Relaxed crystal structures

BeCo2S4 (Fd-3m), relaxed in r2SCAN:
{"group": "Fd-3m", "origin": 2, "cell": {"a": 9.316}, "sites": [["Be", "8a", 0.125, 0.125, 0.125], ["Co", "16d", 0.5, 0.5, 0.5], ["S", "32e", 0.2586, 0.2586, 0.2586]]}

BeB2S4 (I-4), relaxed in HSE06:
{"group": "I-4", "cell": {"a": 4.703, "c": 8.862}, "sites": [["Be", "2a", 0, 0, 0], ["B", "2b", 0, 0, 0.5], ["B", "2c", 0, 0.5, 0.25], ["S", "8g", 0.2546, 0.2759, 0.1286]]}
